Relaxed structures from a DFT study of these cases:
- an O vacancy with 2 La in place of 2 Hf beside it near the interface of amorphous HfO2 on amorphous InGaZnO4
- an O vacancy near the interface of amorphous HfO2 on amorphous InGaZnO4

They can include metastable forms and reference structures, such as a clean host or a free molecule. Learned potentials proposed many of the starting structures, and made any amorphous part.

A periodic cell (Ga20Hf38In20La2O159Zn20, charge -1, net moment 1 μB), relaxed in r2SCAN:
259
Lattice="11 0 0 0 11 0 0 0 26.3517" pbc="T T T"
O 7.901 1.096 0.066
O 6.041 8.427 0.135
In 1.724 9.338 0.237
O 5.203 0.102 0.477
O 4.349 5.735 0.477
Ga 0.857 4.353 0.726
O 3.418 8.28 0.699
In 9.577 2.151 0.918
O 10.384 5.623 0.911
Zn 5.236 2.047 1.004
O 0.191 7.986 1.136
Zn 6.942 7.465 1.593
O 7.623 9.805 1.552
O 7.159 5.409 1.699
In 4.845 9.562 1.82
O 0.727 10.306 1.847
In 1.875 1.05 1.899
In 9.679 9.557 1.865
O 0.715 2.829 1.971
O 1.815 5.344 2.033
Zn 7.266 0.62 2.072
O 3.646 2.158 2.193
Ga 8.973 5.513 2.223
In 3.615 6.588 2.26
O 8.75 7.45 2.309
O 6.617 2.42 2.363
Ga 0.617 6.765 2.472
O 9.216 3.67 2.623
O 9.257 0.867 2.664
O 5.337 7.74 2.816
O 3.191 10.449 2.809
Zn 2.947 3.768 2.924
Zn 6.192 4.197 2.939
O 1.96 7.815 3.131
O 5.825 10.854 3.377
O 4.5 4.842 3.491
Ga 1.608 9.613 3.542
Zn 4.221 0.938 3.699
O 10.43 5.931 3.655
In 0.084 3.848 3.78
Zn 8.17 2.444 3.852
O 10.297 9.268 3.919
O 1.208 0.614 4.079
O 7.611 5.961 4.54
In 9.08 7.58 4.521
In 10.18 0.348 4.588
O 1.96 3.947 4.606
In 5.737 7.137 4.787
Ga 6.805 10.334 4.811
O 3.611 6.715 4.931
O 6.765 3.238 5.001
O 7.252 8.611 4.991
O 8.147 0.615 5.207
O 10.138 2.63 5.158
O 3.721 1.736 5.378
O 2.074 9.416 5.379
In 3.61 4.708 5.618
Ga 7.23 4.768 5.89
Zn 5.434 2.096 6.033
In 2.018 0.562 6.053
Ga 2.931 7.949 6.056
O 5.906 0.019 6.278
O 5.584 5.515 6.332
O 9.855 7.481 6.486
O 10.941 10.682 6.468
O 4.71 8.352 6.667
Zn 0.333 8.752 6.78
Ga 10.617 3.031 6.903
Ga 7.751 0.897 7.048
O 1.767 7.39 7.339
O 0.049 4.737 7.423
O 8.332 4.831 7.36
Ga 4.818 10.039 7.405
O 0.985 1.876 7.499
O 6.502 2.172 7.628
Ga 9.731 6.054 7.592
O 9.21 2.095 7.722
O 3.229 4.384 7.66
O 3.085 10.607 7.666
Zn 5.407 6.844 7.763
O 8.45 10.521 8.044
Zn 1.731 5.58 8.105
In 10.395 0.341 8.418
O 7.09 7.176 8.663
O 0.514 9.463 8.797
Zn 2.156 2.158 8.942
In 7.807 3.373 8.87
O 5.736 10.277 8.948
In 7.515 9.093 9.197
Ga 2.314 9.864 9.24
Zn 5.565 1.208 9.334
O 4.037 2.439 9.328
O 4.407 6.254 9.297
Ga 4.273 4.327 9.354
O 10.098 6.663 9.365
O 6.148 4.381 9.911
O 3.662 8.799 9.894
O 2.012 5.601 10.077
Ga 10.801 8.307 10.094
O 2.177 0.383 10.193
O 7.183 1.83 10.201
O 10.081 0.908 10.376
In 6.252 6.508 10.532
Ga 3.073 7.102 10.526
O 8.904 3.881 10.565
O 9.188 9.081 10.588
O 1.449 2.667 10.722
Ga 9.521 5.587 10.771
O 1.384 8.068 10.999
O 6.435 8.687 11.052
Ga 4.865 9.748 11.067
O 5.091 0.558 11.234
In 8.305 0.52 11.294
In 3.438 1.77 11.405
O 3.678 4.016 11.388
Ga 1.641 4.333 11.405
Zn 0.679 0.816 11.46
Zn 6.663 3.193 11.609
O 8.085 6.331 11.676
O 10.884 4.973 11.841
O 4.495 6.731 11.854
In 8.476 8.422 12.537
In 9.615 3.219 12.586
O 0.62 10.203 12.575
Ga 4.247 5.13 12.745
O 4.077 9.381 12.726
O 7.857 2.044 12.818
Ga 1.137 8.477 12.884
O 5.944 4.351 12.996
O 7.961 10.439 12.987
O 10.391 7.719 13.054
O 10.976 1.773 13.204
O 2.914 1.146 13.318
O 1.838 3.968 13.307
O 2.17 6.94 13.399
Zn 5.351 8.186 13.412
Zn 7.241 5.775 13.553
O 7.078 7.644 13.81
Zn 10.584 10.805 13.976
La 0.291 5.78 14.091
Zn 3.262 10.376 14.139
Hf 1.71 2.307 14.391
O 4.141 5.53 14.55
Hf 7.534 0.795 14.592
O 1.803 8.903 14.837
O 5.799 2.209 15.121
Hf 3.012 7.212 15.302
O 4.748 8.201 15.33
O 9.215 10.796 15.299
Hf 5.341 4.149 15.424
O 7.027 5.153 15.389
O 0.885 0.42 15.509
O 8.645 2.175 15.484
O 3.219 2.837 15.799
O 6.231 10.789 15.801
O 0.426 2.908 15.899
O 1.851 5.673 16.033
O 3.483 10.751 16.035
O 10.256 6.251 16.055
La 9.018 4.323 16.223
Hf 10.202 1.245 16.47
Hf 4.666 1.244 16.556
Hf 1.344 9.795 16.75
Hf 5.846 9.03 16.801
O 7.511 8.024 16.996
O 2.448 7.97 17.195
O 10.867 8.382 17.275
O 5.362 4.37 17.384
Hf 1.879 3.495 17.478
Hf 0.643 6.493 17.506
O 0.014 4.423 17.76
O 10.557 10.741 17.795
O 5.048 7.476 17.981
O 5.955 1.535 18.082
O 9.425 2.135 18.167
O 3.548 2.303 18.241
O 8.163 4.746 18.19
Hf 9.059 8.783 18.185
Hf 6.701 6.206 18.303
O 2.331 10.36 18.361
O 5.145 9.994 18.533
O 8.018 10.465 18.546
O 1.127 2.091 18.663
O 2.221 5.2 18.688
Hf 3.533 8.582 19.05
Hf 5.231 3.264 19.18
Hf 9.871 3.896 19.337
O 8.097 7.29 19.309
O 10.591 6.19 19.387
Hf 9.684 0.539 19.549
Hf 2.587 0.933 19.669
O 1.666 7.844 19.737
Hf 6.34 0.298 19.764
O 5.798 5.369 19.82
O 10.001 8.991 19.998
O 6.866 2.579 20.195
O 4.59 1.329 20.386
Hf 1.399 5.822 20.424
O 0.495 0.248 20.596
O 9.72 2.27 20.687
O 8.706 4.853 20.67
O 4.265 7.675 20.714
O 2.985 9.999 20.653
O 4.179 3.857 20.833
O 0.446 4.089 20.793
O 8.15 0.219 20.902
Hf 9.275 6.775 20.986
Hf 0.797 9.209 21.07
O 2.28 2.029 21.417
O 6 9.987 21.467
Hf 4.664 5.775 21.645
Hf 7.512 3.626 21.754
O 0.168 7.095 21.814
Hf 0.38 2.258 21.857
O 7.893 7.891 21.916
O 2.555 5.995 22.038
Hf 4.13 2.375 22.346
Hf 4.178 9.271 22.276
O 6.51 5.274 22.351
Hf 7.905 9.848 22.391
O 2.086 8.753 22.64
O 10.083 9.595 22.588
O 4.048 0.269 22.865
O 6.168 2.47 22.909
O 8.956 5.753 22.968
O 5.079 7.442 23.143
O 8.751 2.925 23.2
O 4.143 4.325 23.247
O 0.612 0.84 23.457
O 0.421 3.414 23.529
Hf 1.517 7.03 23.488
Hf 7.236 6.797 23.628
O 8.53 0.191 24.004
O 7.253 8.846 24.139
O 3.261 2.153 24.325
Hf 9.72 4.426 24.319
Hf 10.397 10.454 24.386
O 6.13 0.354 24.586
Hf 7.351 2.014 24.555
O 0.086 6.049 24.633
O 3.948 9.308 24.552
O 2.929 6.373 24.74
Hf 4.132 0.279 24.891
O 5.861 5.876 24.926
O 0.602 8.659 24.897
Hf 1.207 2.091 25.003
Hf 3.994 4.379 25.212
O 8.419 6.47 25.368
Hf 4.549 7.446 25.351
O 8.223 3.664 25.536
O 5.559 3.106 25.762
Hf 7.256 10.063 25.815
O 10.813 0.832 25.934
O 10.725 3.366 25.927
Hf 10.133 7.302 25.884
O 9.301 9.309 25.923
O 2.247 3.712 26.029
O 2.384 0.404 26.128
Zn 6.836 4.829 26.245

A periodic cell (Ga20Hf38In20La2O159Zn20), relaxed in r2SCAN:
259
Lattice="11 0 0 0 11 0 0 0 26.3517" pbc="T T T"
O 7.866 1.17 0.065
O 5.975 8.475 0.153
In 1.654 9.398 0.254
O 5.173 0.144 0.47
O 4.262 5.792 0.462
Ga 0.764 4.396 0.718
O 3.355 8.346 0.71
O 10.296 5.652 0.882
Zn 5.191 2.086 1.003
In 9.568 2.141 0.958
O 0.124 8.017 1.164
Zn 6.87 7.478 1.597
O 7.583 9.86 1.557
O 7.098 5.435 1.683
In 4.836 9.61 1.834
In 1.846 1.104 1.9
In 9.625 9.549 1.924
O 0.689 10.343 1.896
O 0.634 2.849 1.952
O 1.733 5.387 2.036
Zn 7.23 0.657 2.121
O 3.6 2.238 2.204
Ga 8.914 5.548 2.215
In 3.556 6.635 2.241
O 8.666 7.469 2.342
O 6.557 2.444 2.369
Ga 0.571 6.828 2.522
O 9.167 3.711 2.627
O 9.214 0.914 2.734
O 5.262 7.771 2.841
O 3.199 10.562 2.756
Zn 2.905 3.857 2.913
Zn 6.154 4.216 2.932
O 1.939 7.857 3.164
O 5.806 10.889 3.422
O 4.479 4.9 3.492
Ga 1.709 9.682 3.548
Zn 4.232 1.046 3.713
O 10.374 5.967 3.668
In 0.023 3.871 3.783
Zn 8.179 2.447 3.868
O 10.174 9.254 3.974
O 1.202 0.61 4.127
O 1.902 3.953 4.596
O 7.513 5.933 4.559
In 8.992 7.563 4.592
In 10.189 0.302 4.651
In 5.636 7.068 4.798
Ga 6.744 10.301 4.869
O 6.779 3.161 5.033
O 3.528 6.633 5.044
O 7.149 8.564 5.042
O 10.102 2.629 5.173
O 8.156 0.515 5.282
O 2.372 9.515 5.304
O 3.732 1.875 5.422
In 3.566 4.591 5.654
Ga 7.191 4.714 5.902
In 2.089 0.526 6.087
Zn 5.491 2.016 6.1
Ga 2.907 7.966 6.088
O 5.798 10.986 6.295
O 5.512 5.367 6.393
O 0.042 10.576 6.526
O 9.743 7.444 6.588
O 4.701 8.274 6.728
Ga 10.627 3.063 6.9
Zn 0.188 8.676 7.003
Ga 7.892 0.876 7.096
O 8.354 4.754 7.317
O 1.734 7.467 7.393
O 1.006 1.87 7.453
O 0.054 4.765 7.456
Ga 4.797 9.966 7.46
O 6.618 2.098 7.679
Ga 9.665 6.025 7.74
O 9.318 2.045 7.786
O 3.113 4.31 7.766
Zn 5.402 6.775 7.776
O 3.069 10.544 7.762
O 8.563 10.514 8.116
Zn 1.692 5.665 8.169
In 10.541 0.339 8.46
Zn 2.268 2.645 8.624
O 7.136 7.041 8.636
In 7.908 3.377 8.894
O 5.84 10.172 8.939
O 0.467 9.407 8.99
In 7.583 8.969 9.086
O 4.134 2.296 9.169
Zn 5.756 1.14 9.328
O 4.465 6.114 9.332
Ga 2.319 9.71 9.296
Ga 4.443 4.194 9.355
O 10.049 6.703 9.475
O 3.774 8.67 9.785
O 6.269 4.265 9.954
O 1.922 5.732 10.148
O 9.356 4.002 10.224
O 7.351 1.831 10.282
O 2.222 0.133 10.413
Ga 10.762 8.25 10.377
O 10.272 0.831 10.507
O 1.424 2.727 10.458
In 6.298 6.364 10.525
Ga 3.157 7.073 10.589
O 9.084 9.274 10.588
O 6.494 8.505 11.025
Ga 4.952 9.646 10.987
O 5.212 0.456 11.147
Ga 9.707 5.664 11.061
O 1.566 8.184 11.114
In 3.473 1.618 11.189
O 3.753 3.892 11.155
In 8.362 0.362 11.266
Ga 1.807 4.299 11.3
In 10.353 2.672 11.547
Zn 0.811 0.114 11.622
Zn 6.941 3.132 11.792
O 7.962 5.89 11.774
O 4.446 6.488 11.939
O 0.035 4.651 12.037
O 10.242 7.326 12.102
In 8.395 8.457 12.46
O 4.107 9.167 12.576
O 8.476 2.134 12.697
O 0.075 9.738 12.745
Ga 4.133 4.818 12.782
Ga 1.032 8.17 12.938
O 0.545 1.621 13.073
O 5.86 4.111 13.11
O 8.104 10.491 13.092
O 3.257 0.834 13.167
O 2.414 3.771 13.218
Zn 5.285 7.894 13.314
Zn 7.193 5.787 13.546
O 1.785 6.643 13.645
O 7.093 7.683 13.779
Zn 3.519 10.095 14.141
Zn 10.934 10.969 14.14
Hf 2.257 2.004 14.35
La 0.445 4.855 14.366
Hf 8.122 0.952 14.587
O 4.106 5.485 14.574
O 1.87 8.898 14.781
O 9.542 2.413 15.232
O 4.645 8.079 15.207
O 6.679 2.44 15.306
Hf 2.906 7.091 15.34
Hf 5.378 4.148 15.372
O 6.949 5.385 15.375
O 3.957 2.559 15.478
O 9.6 10.971 15.486
O 1.279 0.417 15.586
O 6.75 10.829 15.732
O 1.129 2.956 15.806
O 10.237 6.02 15.869
O 4.178 10.586 15.924
O 1.901 5.474 16.195
Hf 5.327 1.171 16.301
La 8.657 4.222 16.256
Hf 5.664 9.091 16.648
Hf 10.706 1.509 16.689
Hf 1.151 9.665 16.775
O 7.339 8.046 16.991
O 2.192 7.874 17.161
O 10.61 8.291 17.188
O 5.391 4.461 17.351
Hf 0.437 6.429 17.456
Hf 1.928 3.685 17.585
O 10.904 4.289 17.687
O 4.849 7.531 17.837
O 10.64 10.757 17.821
O 5.891 1.606 18.102
O 9.325 2.126 18.105
Hf 6.535 6.287 18.226
Hf 8.866 8.786 18.176
O 2.369 10.343 18.176
O 1.058 1.974 18.34
O 8.043 4.811 18.251
O 3.421 2.615 18.418
O 5.174 9.966 18.523
O 7.957 10.52 18.535
O 2.068 5.378 18.736
Hf 3.435 8.611 19.032
Hf 5.194 3.372 19.191
Hf 9.732 3.908 19.332
O 10.447 6.198 19.309
O 7.944 7.333 19.314
Hf 9.585 0.519 19.507
Hf 2.554 0.955 19.577
Hf 6.243 0.276 19.78
O 5.632 5.5 19.772
O 1.548 7.948 19.752
O 9.884 9.059 19.963
O 6.824 2.693 20.207
O 4.542 1.359 20.352
O 0.455 0.293 20.531
Hf 1.233 5.929 20.459
O 9.693 2.263 20.618
O 2.949 10.087 20.569
O 0.376 4.105 20.703
O 8.647 4.881 20.705
O 4.164 7.747 20.698
O 8.06 0.253 20.899
O 4.173 3.91 20.868
Hf 9.13 6.818 20.975
Hf 0.662 9.287 21.067
O 2.217 2.075 21.301
O 5.917 10.024 21.475
Hf 4.552 5.851 21.648
Hf 0.325 2.276 21.817
Hf 7.395 3.71 21.799
O 0.023 7.14 21.796
O 7.816 7.954 21.935
O 2.437 6.062 22.035
Hf 4.051 2.423 22.334
O 6.4 5.376 22.327
Hf 4.079 9.331 22.266
Hf 7.825 9.911 22.412
O 1.987 8.822 22.596
O 10.011 9.654 22.572
O 3.97 0.324 22.853
O 6.074 2.535 22.93
O 8.825 5.782 22.985
O 4.972 7.517 23.137
O 8.696 2.934 23.155
O 4.03 4.388 23.247
O 0.55 0.88 23.432
O 0.363 3.45 23.486
Hf 1.424 7.108 23.504
Hf 7.141 6.866 23.652
O 8.474 0.234 24.012
O 7.155 8.913 24.147
O 3.181 2.2 24.305
Hf 9.66 4.446 24.279
Hf 10.337 10.493 24.393
O 3.855 9.374 24.547
O 6.073 0.407 24.578
Hf 7.302 2.059 24.55
O 10.982 6.103 24.602
O 2.828 6.461 24.742
Hf 4.075 0.336 24.89
O 5.761 5.935 24.915
O 0.544 8.704 24.904
Hf 1.141 2.136 24.983
Hf 3.915 4.429 25.209
O 8.112 3.765 25.44
O 8.31 6.602 25.392
Hf 4.46 7.517 25.357
O 5.468 3.16 25.766
Hf 7.202 10.122 25.831
O 10.778 0.85 25.927
O 10.631 3.386 25.905
Hf 10.054 7.342 25.895
O 9.247 9.36 25.925
O 2.153 3.772 26.01
O 2.334 0.467 26.133
Zn 6.747 4.884 26.231

A periodic cell (Ga20Hf38In20La2O159Zn20), relaxed in r2SCAN:
259
Lattice="11 0 0 0 11 0 0 0 26.3517" pbc="T T T"
O 7.883 1.162 0.074
O 5.981 8.481 0.14
In 1.651 9.416 0.262
O 4.3 5.795 0.399
O 5.183 0.158 0.474
Ga 0.762 4.376 0.724
O 3.364 8.366 0.663
O 10.293 5.628 0.84
Zn 5.172 2.093 1.001
In 9.592 2.098 0.965
O 0.136 7.992 1.184
O 7.125 5.453 1.599
Zn 6.861 7.485 1.59
O 7.595 9.846 1.551
In 4.836 9.619 1.825
In 1.862 1.102 1.925
In 9.627 9.503 1.934
O 0.697 10.333 1.921
O 0.625 2.825 1.957
O 1.741 5.386 2.022
Zn 7.218 0.64 2.125
In 3.547 6.658 2.119
O 3.602 2.262 2.243
Ga 8.928 5.533 2.177
O 8.653 7.442 2.348
O 6.529 2.442 2.386
O 9.161 3.7 2.608
Ga 0.592 6.822 2.562
O 9.19 0.914 2.768
Zn 6.155 4.252 2.794
O 5.229 7.769 2.815
O 3.21 10.572 2.784
Zn 2.947 3.917 2.93
O 1.983 7.845 3.162
O 4.539 4.999 3.423
O 5.811 10.875 3.43
Ga 1.74 9.665 3.576
Zn 4.255 1.066 3.738
O 10.375 5.937 3.656
Zn 8.159 2.437 3.823
In 0.003 3.831 3.791
O 10.127 9.198 3.982
O 1.189 0.544 4.176
O 7.47 5.807 4.504
O 1.893 3.913 4.57
In 8.919 7.506 4.588
In 10.154 0.236 4.67
In 5.524 6.868 4.711
Ga 6.665 10.172 4.891
O 7.029 8.416 5.027
O 6.848 2.99 5.12
O 10.108 2.555 5.171
O 3.44 6.466 5.169
O 8.121 0.322 5.323
O 2.36 9.433 5.342
O 3.714 1.919 5.458
In 3.512 4.406 5.754
Ga 7.176 4.609 5.874
In 2.05 0.445 6.131
Zn 5.492 1.908 6.118
Ga 2.858 7.866 6.143
O 5.666 10.878 6.275
O 5.484 5.216 6.385
O 9.695 7.391 6.576
O 10.997 10.505 6.562
O 4.636 8.188 6.774
Ga 10.613 2.986 6.904
Ga 7.881 0.8 7.087
Zn 0.133 8.612 7.057
O 8.311 4.715 7.31
O 0.014 4.709 7.397
O 0.975 1.794 7.499
O 1.676 7.408 7.47
Ga 4.716 9.876 7.496
O 6.588 1.97 7.712
Ga 9.632 5.971 7.732
Zn 5.409 6.675 7.722
O 9.284 1.974 7.761
O 3.048 4.146 7.837
O 2.996 10.492 7.82
Zn 1.63 5.551 8.149
O 8.501 10.461 8.172
In 10.471 0.274 8.494
Zn 2.253 2.447 8.728
O 7.092 6.99 8.666
In 7.876 3.316 8.861
O 5.782 10.11 8.971
In 7.548 8.909 9.129
O 0.391 9.389 9.077
O 4.124 2.167 9.27
O 4.414 6.015 9.258
Zn 5.766 1.071 9.369
Ga 4.389 4.086 9.366
Ga 2.25 9.614 9.36
O 9.993 6.667 9.462
O 3.768 8.582 9.72
O 6.215 4.218 9.862
O 9.41 3.92 10.109
O 1.867 5.579 10.118
O 7.307 1.862 10.322
Ga 3.134 6.923 10.408
O 10.188 0.813 10.54
O 1.426 2.548 10.549
In 6.25 6.275 10.515
Ga 10.729 8.175 10.5
O 9.028 9.255 10.645
O 2.388 10.985 10.565
Ga 4.882 9.585 10.892
Ga 9.618 5.569 11.008
O 1.604 8.063 10.976
O 6.395 8.423 11.063
O 3.747 3.842 11.197
O 5.32 0.322 11.261
In 8.244 0.356 11.302
In 3.601 1.543 11.329
Ga 1.781 4.168 11.293
Zn 0.811 0.267 11.545
In 10.238 2.65 11.616
Zn 6.989 3.299 11.789
O 7.842 5.444 11.756
O 4.414 6.488 11.845
O 10.978 4.581 12.023
O 10.052 7.182 12.062
In 8.34 8.44 12.485
O 3.818 9.231 12.549
O 8.402 2.126 12.731
O 0.492 9.712 12.7
Ga 4.072 4.899 12.818
Ga 1.997 8.642 12.766
O 0.505 1.61 13.075
O 5.774 4.145 13.134
O 8.118 10.445 13.124
O 2.344 3.985 13.229
Zn 5.159 7.871 13.195
O 3.371 1.036 13.381
Zn 7.107 5.707 13.55
O 2.294 7.039 13.639
O 6.988 7.577 13.658
La 0.614 5.648 14.039
Zn 10.969 10.816 14.114
Zn 3.66 10.286 14.323
Hf 2.059 2.189 14.352
Hf 8.031 0.94 14.615
O 4.264 5.69 14.596
O 4.793 8.475 15.032
O 2.106 9.072 15.035
O 6.448 2.435 15.193
O 9.268 2.341 15.368
Hf 5.385 4.212 15.383
O 9.611 10.935 15.408
O 6.991 5.405 15.452
O 1.243 0.526 15.597
Hf 3.22 7.297 15.608
O 3.676 2.831 15.693
O 0.868 3.114 15.703
O 10.366 6.235 15.791
O 6.681 10.943 15.814
La 8.944 4.432 16.083
O 1.985 5.642 16.111
O 4.146 10.734 16.156
Hf 5.179 1.361 16.405
Hf 10.64 1.524 16.647
Hf 5.748 9.246 16.673
Hf 1.172 9.752 16.819
O 7.366 8.114 16.982
O 10.655 8.359 17.222
O 2.192 7.955 17.308
Hf 2.015 3.703 17.4
O 5.404 4.446 17.362
Hf 0.542 6.494 17.442
O 4.721 7.529 17.481
O 10.97 4.409 17.646
O 10.59 10.818 17.841
O 8.119 4.886 18.067
Hf 6.609 6.271 18.096
O 5.943 1.601 18.154
O 1.114 2.043 18.219
O 9.376 2.201 18.151
Hf 8.911 8.839 18.187
O 2.368 10.416 18.231
O 3.476 2.614 18.394
O 5.222 9.887 18.62
O 7.965 10.557 18.573
O 2.127 5.351 18.684
Hf 3.44 8.669 19.026
Hf 5.231 3.418 19.209
O 7.968 7.345 19.25
Hf 9.794 3.982 19.276
O 10.516 6.238 19.29
Hf 9.571 0.628 19.522
Hf 2.563 1.044 19.569
O 5.655 5.572 19.674
Hf 6.263 0.284 19.821
O 1.581 7.975 19.795
O 9.895 8.981 19.999
O 6.855 2.771 20.231
O 4.566 1.395 20.371
Hf 1.298 5.931 20.419
O 0.425 0.346 20.518
O 9.675 2.363 20.647
O 8.622 4.952 20.562
O 4.208 7.779 20.645
O 2.952 10.13 20.582
O 0.399 4.139 20.695
O 4.174 3.963 20.839
O 8.078 0.291 20.935
Hf 9.183 6.864 20.893
Hf 0.681 9.319 21.07
O 2.225 2.115 21.312
O 5.948 10.032 21.503
Hf 4.596 5.89 21.588
Hf 0.325 2.328 21.835
Hf 7.532 3.754 21.805
O 0.059 7.12 21.794
O 7.871 7.949 21.924
O 2.491 6.091 22.003
Hf 4.096 2.463 22.32
O 6.424 5.382 22.265
Hf 4.091 9.368 22.253
Hf 7.857 9.904 22.421
O 1.999 8.847 22.599
O 10.044 9.659 22.572
O 3.998 0.361 22.848
O 6.14 2.579 22.922
O 8.822 5.653 22.907
O 4.989 7.531 23.094
O 8.786 2.889 23.182
O 4.063 4.402 23.219
O 0.557 0.894 23.434
O 0.415 3.478 23.504
Hf 1.449 7.109 23.463
Hf 7.184 6.841 23.598
O 8.496 0.207 24.032
O 7.176 8.892 24.14
O 3.205 2.227 24.303
Hf 9.68 4.457 24.303
Hf 10.369 10.486 24.396
Hf 7.347 2.05 24.528
O 3.896 9.398 24.512
O 6.098 0.411 24.576
O 0.018 6.106 24.576
O 2.858 6.466 24.713
Hf 4.102 0.357 24.882
O 5.802 5.958 24.863
O 0.569 8.705 24.909
Hf 1.163 2.132 24.985
Hf 3.9 4.43 25.175
O 8.393 6.564 25.29
Hf 4.499 7.53 25.287
O 8.11 3.76 25.424
O 5.451 3.179 25.777
Hf 7.228 10.113 25.821
O 10.814 0.817 25.94
O 10.638 3.348 25.91
Hf 10.096 7.334 25.878
O 9.266 9.337 25.928
O 2.155 3.775 26.015
O 2.366 0.478 26.145
Zn 6.72 4.861 26.177
